Relaxed crystal structures

BiTeO4 (Cc), relaxed in PBEsol:
{"group": "Cc", "cell": {"a": 12.812, "b": 5.605, "c": 10.284, "beta": 115.18}, "sites": [["Bi", "4a", 0, 0.0434, 0], ["Bi", "4a", 0.225, 0.4526, 0.5874], ["Te", "4a", 0.0001, 0.4923, 0.2398], ["Te", "4a", 0.2719, 0.0825, 0.8629], ["O", "4a", 0.0741, 0.2743, 0.3997], ["O", "4a", 0.1029, 0.2623, 0.8626], ["O", "4a", 0.1021, 0.3788, 0.1586], ["O", "4a", 0.1833, 0.0988, 0.6535], ["O", "4a", 0.3146, 0.4001, 0.8403], ["O", "4a", 0.3934, 0.0939, 0.3275], ["O", "4a", 0.3981, 0.2524, 0.622], ["O", "4a", 0.4234, 0.2199, 0.0872]]}
